Relaxed structures: amorphous Sn68In21Al11 oxide

A learned potential made each cell by melting and quenching, and DFT then relaxed it at 0 K.

A cell of the glass, with its volume free (Al4In8O66Sn24), relaxed in r2SCAN+rVV10:
102
Lattice="10.9087 0 0 0 10.9087 0 0 0 10.9087" pbc="T T T"
O 9.14 1.388 0.083
O 1.199 1.323 0.202
O 2.984 3.938 0.411
O 0.176 9.528 0.449
O 8.214 4.569 0.508
O 5.489 5.022 0.513
O 0.352 4.99 0.624
Sn 4.445 10.135 0.592
O 6.573 7.476 0.778
Sn 10.521 0.439 1.133
Sn 2.948 2.017 1.133
In 1.785 8.188 1.098
Sn 4.651 6.771 1.299
Al 1.838 4.742 1.635
Sn 7.797 8.876 1.646
O 4.941 2.138 1.732
O 9.422 7.276 1.691
O 6.278 10.377 1.7
O 2.752 6.252 1.802
O 4.019 8.59 1.772
Sn 9.642 5.229 1.906
O 3.064 0.135 2.089
Sn 5.526 4.004 2.376
O 9.267 10.158 2.406
O 1.972 3.11 2.489
O 9.806 3.422 2.768
O 7.135 2.87 2.853
O 0.159 1.006 2.974
Sn 6.257 1.054 3.001
O 5.546 6.03 2.982
O 1.049 7.963 2.982
O 0.738 5.155 3.134
O 8.282 5.504 3.44
In 9.959 8.141 3.614
O 7.742 8.318 3.598
Sn 0.557 2.976 3.869
O 4.417 3.562 3.922
Al 1.328 6.565 4.035
Sn 3.186 10.789 4.049
O 7.613 0.291 4.329
Sn 9.633 0.301 4.296
O 4.958 0.604 4.422
Sn 6.922 6.65 4.408
In 8.385 3.686 4.488
O 2.963 9.045 4.798
O 2.004 1.211 4.909
O 10.765 9.644 4.91
O 2.732 6.143 5.031
O 9.973 2.168 5.051
O 10.762 6.824 5.072
O 7.169 2.5 5.628
O 6.395 4.965 5.567
O 5.655 7.512 5.723
In 5.222 3.195 5.761
O 1.092 3.622 5.784
Sn 3.747 7.758 6.04
O 9.228 4.58 6.183
O 8.075 6.883 6.189
O 9.22 0.054 6.328
Sn 7.343 0.765 6.54
Al 9.789 6.32 6.504
Sn 2.218 1.985 6.725
O 3.435 3.553 6.746
Sn 2.124 5.175 6.811
Sn 10.619 9.669 6.982
O 5.481 1.297 7.098
In 10.032 2.992 7.2
O 2.269 7.148 7.244
Sn 6.507 6.02 7.296
O 0.173 5.546 7.531
O 0.567 1.56 7.709
O 9.989 7.931 7.692
O 4.387 8.8 7.694
O 4.566 5.748 7.78
O 1.524 9.694 7.81
O 7.184 10.096 7.823
O 8.392 1.881 8.115
O 3.123 1.038 8.221
Al 5.946 9.011 8.468
O 6.685 7.416 8.824
O 2.094 4.721 8.868
O 7.298 4.81 8.868
In 2.759 8.158 8.942
Sn 4.994 1.394 9.031
O 10.146 10.304 8.956
O 4.974 3.331 9.092
In 1.471 0.262 9.319
O 10.009 3.71 9.255
In 8.154 0.104 9.549
Sn 0.213 5.375 9.548
Sn 3.971 4.856 9.652
Sn 10.11 8.437 9.823
O 5.547 10.086 9.818
Sn 8.189 3.083 9.876
O 9.353 6.562 9.931
O 0.964 7.329 10.036
O 6.747 1.633 10.114
O 3.898 6.81 10.266
Sn 7.402 6.173 10.36
O 2.71 9.509 10.517
O 3.873 0.957 10.642
O 8.37 9.211 10.651

A cell of the glass, with its volume free (Al3In7O63Sn24), relaxed in r2SCAN+rVV10:
97
Lattice="10.6781 0 0 0 10.6781 0 0 0 10.6781" pbc="T T T"
Sn 4.051 9.838 0.039
O 5.616 8.519 0.085
O 9.809 5.015 0.177
O 7.659 10.283 0.184
Al 5.788 3.15 0.266
O 10.106 1.935 0.583
O 7.251 4.131 0.704
Sn 0.929 5.764 0.704
In 4.248 6.327 0.744
Sn 9.53 0.005 0.784
O 1.465 3.805 0.788
O 0.85 10.334 0.88
O 5.357 1.687 1.143
Sn 7.361 8.399 1.118
O 4.565 4.251 1.227
O 2.429 1.671 1.714
O 9.272 8.875 1.698
O 3.847 10.077 1.966
O 6.888 6.685 2.147
Sn 2.871 3.556 2.211
O 2.439 5.736 2.192
O 8.425 1.154 2.453
Sn 7.463 4.693 2.546
O 4.48 7.435 2.547
Sn 6.404 1.132 2.626
O 10.514 6.454 2.564
O 6.673 9.693 2.6
Sn 2.048 10.591 2.62
O 1.641 8.542 2.84
O 9.221 3.933 3.053
O 0.018 0.11 3.255
Sn 9.987 2 3.404
O 6.397 3.126 3.418
Sn 10.373 8.451 3.353
O 0.95 3.243 3.559
Al 5.75 6.804 3.663
Sn 2.902 7.137 3.785
Sn 0.065 5.012 3.928
O 3.593 3.002 4.021
O 8.632 8.094 4.243
O 6.913 5.491 4.298
O 4.434 5.718 4.36
Sn 7.151 9.511 4.541
O 2.277 0.563 4.554
O 6.264 0.692 4.578
Sn 5.193 3.961 4.948
O 1.571 6.024 4.876
O 6.165 7.904 5.011
O 3.31 8.439 5.227
O 0.476 8.594 5.299
O 9.476 2.302 5.359
Al 2.852 2.05 5.493
O 9.77 5.72 5.501
In 7.946 6.675 5.73
O 8.434 10.365 5.766
In 7.493 1.761 6.032
Sn 2.134 9.765 6.084
O 6.711 3.747 6.268
O 1.487 2.961 6.422
O 4.146 2.953 6.422
Sn 0.557 6.914 6.472
O 3.17 0.675 6.806
O 0.44 0.027 6.954
Sn 10.559 1.967 7.077
O 3.111 5.536 7.225
O 9.499 7.729 7.365
O 6.134 1.195 7.452
O 6.886 6.497 7.454
Sn 9.326 9.764 7.503
O 1.744 8.221 7.687
O 8.8 1.206 7.83
O 0.374 5.543 7.91
Sn 4.305 1.719 8.13
O 4.576 8.507 8.078
Sn 1.909 4.253 8.199
In 6.35 4.611 8.187
O 7.392 9.442 8.173
Sn 3.337 7.025 8.526
O 8.374 4.501 8.653
Sn 6.286 7.845 8.837
O 0.131 2.917 8.854
O 2.729 2.633 9.017
Sn 7.049 0.518 9.119
O 5.245 3.259 9.247
In 9.39 6.34 9.164
O 9.997 10.011 9.426
O 5.077 0.394 9.54
O 5.122 6.163 9.451
O 2.518 0.009 9.652
O 2.394 5.604 9.819
In 1.157 9.068 9.805
O 7.457 2.15 10.113
Sn 9.058 3.328 10.137
O 7.827 7.367 10.09
O 0.212 7.328 10.363
O 3.04 8.031 10.426
In 1.479 1.763 10.499

A cell of the glass, with its volume free (Al5In7O66Sn24), relaxed in r2SCAN+rVV10:
102
Lattice="10.8004 0 0 0 10.8004 0 0 0 10.8004" pbc="T T T"
O 8.868 1.796 0.004
O 2.923 7.019 0.039
Sn 4.602 0.589 0.139
Sn 0.896 7.585 0.149
O 4.037 9.426 0.062
O 7.663 9.606 0.223
Sn 7.442 3.235 0.29
In 0.199 2.689 0.516
O 1.891 4.099 0.826
O 0.268 0.456 0.911
O 6.125 1.669 0.988
Sn 9.103 0.096 1.163
O 4.405 4.61 1.326
O 5.577 7.493 1.429
Sn 3.677 8.139 1.609
O 3.421 0.833 1.689
O 10.762 6.768 1.742
O 1.677 8.808 1.71
Sn 6.18 5.556 1.865
Sn 7.269 8.504 2.043
O 7.937 6.599 2.056
O 10.062 3.22 2.232
O 7.339 3.888 2.2
In 9.413 5.153 2.163
O 9.109 9.266 2.36
Al 6.582 1.151 2.579
Sn 2.849 4.634 2.608
O 6.059 10.231 2.555
O 8.313 1.084 2.751
Sn 2.082 0.015 2.877
O 3.343 6.592 2.963
O 1.512 1.921 3.239
Sn 10.741 8.32 3.157
O 3.632 9.212 3.444
O 1.298 4.445 3.736
O 0.56 10.068 3.825
O 3.781 3.386 3.909
O 5.806 5.555 3.91
O 6.61 8.105 3.959
In 10.595 2.731 4.131
O 6.067 1.643 4.194
O 1.067 7.097 4.287
O 9.871 4.928 4.397
Sn 5.504 9.72 4.47
Al 2.565 2.34 4.643
O 9.464 7.778 4.552
O 2.967 0.619 4.843
Sn 2.932 7.585 4.776
In 5.6 3.715 4.874
Al 0.784 5.503 5.067
O 7.559 10.224 5.146
Sn 7.802 1.458 5.24
Al 6.041 6.797 5.186
O 7.631 3.608 5.299
O 4.736 7.996 5.535
O 9.682 1.677 5.629
O 2.549 5.759 5.733
O 1.453 2.933 5.895
Sn 8.697 5.206 5.965
Sn 8.619 8.719 5.993
O 7.63 6.906 6.083
O 2.005 8.808 6.098
O 4.999 10.493 6.246
O 5.514 5.818 6.644
O 4.641 3.412 6.702
O 10.652 5.752 6.69
Sn 2.802 10.567 6.685
O 7.043 1.459 7.101
Sn 3.692 5.244 7.326
In 0.981 7.532 7.548
O 9.942 8.544 7.52
O 1.03 0.349 7.608
O 3.348 1.472 7.637
O 7.488 9.208 7.702
Sn 1.44 2.421 7.849
O 8.15 4.79 7.843
Sn 5.571 9.541 7.973
Sn 5.287 2.135 8.14
O 2.9 6.941 8.119
O 3.618 9.584 8.246
O 10.321 3.212 8.338
In 8.654 1.873 8.444
O 2.326 4.131 8.527
In 6.508 6.04 8.789
O 9.464 0.016 9.008
Sn 9.728 5.192 9.001
O 5.346 7.835 9.019
O 4.7 4.976 9.068
O 5.675 0.35 9.19
O 6.921 2.852 9.198
Sn 8.729 8.864 9.292
O 0.432 6.39 9.393
O 8.405 6.897 9.363
Al 3.488 8.147 9.361
O 1.638 8.862 9.446
Sn 0.613 10.627 9.619
O 1.326 1.747 9.804
O 4.211 2.367 9.981
Sn 3.421 4.179 10.326
O 10.25 9.002 10.61
O 6.698 5.099 10.744
O 9.441 4.355 10.792

A cell of the glass, with its volume free (Al4In8O66Sn24), relaxed in r2SCAN+rVV10:
102
Lattice="10.8344 0 0 0 10.8344 0 0 0 10.8344" pbc="T T T"
O 3.041 3.223 0.165
O 5.456 5.806 0.217
In 9.618 1.909 0.439
In 2.079 7.593 0.396
O 10.665 10.776 0.393
O 10.527 4.638 0.614
Sn 7.184 10.238 0.573
O 5.315 0.115 0.848
O 3.935 8.57 0.939
Sn 6.659 4.254 0.95
O 2.409 5.666 1.02
O 0.768 2.138 1.06
Sn 4.04 1.77 1.224
O 8.013 5.921 1.446
O 8.36 3.24 1.526
Sn 1.602 3.883 1.556
O 6.834 8.484 1.594
Al 1.039 0.488 1.756
Sn 8.684 7.804 1.789
In 5.344 7.023 1.952
O 1.447 8.75 2.001
O 10.358 6.739 2.146
O 7.994 0.117 2.273
O 2.773 0.336 2.369
Sn 9.454 4.796 2.387
O 5.554 2.088 2.586
O 5.718 4.887 2.598
O 3.022 2.981 2.699
Sn 3.258 9.309 2.958
O 10.809 0.575 3.075
O 0.315 4.091 3.161
O 9.534 8.968 3.19
O 3.858 7.378 3.359
O 5.21 9.588 3.545
Sn 6.494 0.591 3.595
Sn 0.433 7.87 3.627
Al 9.399 10.74 3.718
O 6.701 7.096 3.962
O 8.405 4.533 4.103
O 1.704 6.365 4.217
In 4.343 2.895 4.265
O 8.301 1.36 4.471
Sn 6.394 5.172 4.472
O 1.81 9.158 4.489
O 4.941 0.878 4.799
Al 3.358 6.45 4.848
O 10.018 6.64 4.793
O 4.316 4.956 4.862
O 7.37 10.022 4.905
O 6.401 3.249 5.05
In 0.524 4.897 5.105
Sn 6.003 8.534 5.191
O 10.065 10.207 5.47
Sn 8.258 3.067 5.705
O 4.494 7.308 5.957
O 1.319 3.246 6.056
In 1.143 9.938 6.318
O 4.175 2.619 6.357
O 7.128 5.639 6.359
O 9.62 4.478 6.519
Sn 8.967 6.619 6.483
Sn 8.474 10.732 6.535
Sn 4.812 0.691 6.737
O 2.276 5.674 6.694
O 7.642 8.243 6.666
O 9.35 1.748 6.815
O 5.214 9.523 6.846
O 2.8 0.305 6.878
O 2.181 8.311 7.136
Sn 2.959 3.84 7.185
O 10.454 7.722 7.246
O 6.836 0.773 7.334
In 0.033 2.878 7.709
O 7.094 3.329 7.74
Sn 4.054 8.089 7.819
Sn 1.194 6.855 8.098
Sn 6.455 5.184 8.243
O 4.518 4.551 8.382
O 8.804 9.833 8.38
O 0.676 10.753 8.403
O 5.775 7.114 8.519
O 1.995 2.627 8.552
O 8.436 6.469 8.61
O 4.691 1.204 8.715
O 0.349 5.129 8.681
Sn 7.416 8.328 8.733
Sn 2.571 0.687 8.851
Sn 6.574 1.931 9.094
O 3.507 9.509 9.126
O 2.945 6.788 9.261
O 9.691 2.924 9.414
Sn 10.375 9.634 9.655
Sn 9.521 4.906 9.755
O 0.552 7.933 9.841
O 6.153 9.463 9.819
O 7.528 4.557 9.942
O 7.898 0.953 10.3
In 3.728 5.019 10.278
Al 4.369 9.878 10.604
O 8.73 8.759 10.715
O 2.988 0.423 10.766
O 5.677 2.797 10.75

A cell of the glass, with its volume free (Al4In8O66Sn24), relaxed in r2SCAN+rVV10:
102
Lattice="10.8703 0 0 0 10.8703 0 0 0 10.8703" pbc="T T T"
O 8.856 1.291 0.122
O 3.469 2.073 0.067
Sn 1.527 2.677 0.056
O 2.937 7.215 0.094
Sn 9.419 4.889 0.371
O 5.137 5.75 0.371
O 0.246 9.696 0.4
Sn 4.502 0.336 0.748
O 10.686 3.471 0.696
O 6.176 1.609 0.804
O 2.417 4.32 0.982
In 7.629 7.661 0.965
O 2.728 10.152 0.964
O 0.847 1.417 1.416
O 8.347 9.516 1.486
O 8.39 3.646 1.701
O 5.055 9.499 1.754
Sn 9.627 1.988 1.88
O 4.84 3.804 2.017
O 9.611 6.23 1.987
In 3.394 8.089 1.997
Al 5.625 5.533 2.124
Sn 1.031 10.424 2.112
O 6.449 7.031 2.513
O 1.296 8.389 2.454
O 4.664 0.985 2.709
Sn 6.173 2.405 2.747
O 10.073 0.175 2.849
O 4.05 6.155 2.83
Sn 2.846 4.551 2.94
O 7.823 1.328 3.026
Sn 10.805 7.279 3.324
O 6.751 4.555 3.369
Sn 8.314 10.188 3.433
O 10.328 2.961 3.527
Al 4.938 10.226 3.49
In 8.962 4.585 3.576
O 1.444 5.677 3.809
O 1.705 0.05 3.936
O 2.709 2.876 3.985
O 3.829 8.828 3.98
O 9.348 8.553 4.081
O 6.507 9.519 4.066
In 5.509 7.548 4.437
O 9.978 6.045 4.689
In 0.811 2.199 4.84
O 5.756 2.712 4.866
O 4.791 0.276 5.054
O 0.918 7.877 5.189
O 8.206 0.133 5.439
Sn 6.439 4.656 5.413
O 7.122 6.618 5.374
O 4.683 5.775 5.459
Sn 1.882 9.64 5.451
Sn 3.911 2.085 5.616
O 8.373 4.017 5.622
Sn 1.014 5.955 5.893
In 8.897 7.428 5.926
O 0.523 4.026 6.093
O 2.137 1.252 6.195
Sn 6.393 0.432 6.282
O 3.273 3.646 6.564
O 0.337 10.388 6.554
O 3.256 9.29 6.719
O 10.264 1.909 6.79
Sn 9.307 0.066 7.149
Sn 9.69 3.882 7.139
O 10.263 6.188 7.245
O 4.826 1.247 7.33
O 6.05 4.29 7.329
O 8.808 8.971 7.338
Sn 4.102 5.18 7.391
O 2.353 6.203 7.35
O 6.027 9.557 7.362
O 7.618 1.295 7.748
Sn 1.043 1.073 7.931
O 8.004 6.732 8.194
Sn 4.185 10.296 8.159
O 5.226 6.339 8.655
Sn 7.262 8.596 8.706
O 8.689 3.969 8.835
O 10.305 0.136 8.91
Al 9.967 7.132 8.867
O 0.744 7.871 8.921
O 2.4 0.085 8.975
O 0.993 2.725 9.034
Sn 6.968 5.129 8.956
O 3.26 4.601 9.298
O 3.876 8.709 9.321
In 1.769 6.081 9.491
O 7.666 10.381 9.579
O 5.205 0.285 9.734
Sn 6.969 1.445 9.795
O 6.122 3.42 9.822
O 10.599 5.782 9.924
O 9.015 8.222 10.004
In 1.897 9.161 10.024
Al 4.648 7.258 10.115
O 6.219 8.084 10.333
Sn 9.352 10.204 10.62
Sn 4.384 3.895 10.823
O 7.713 5.74 10.787
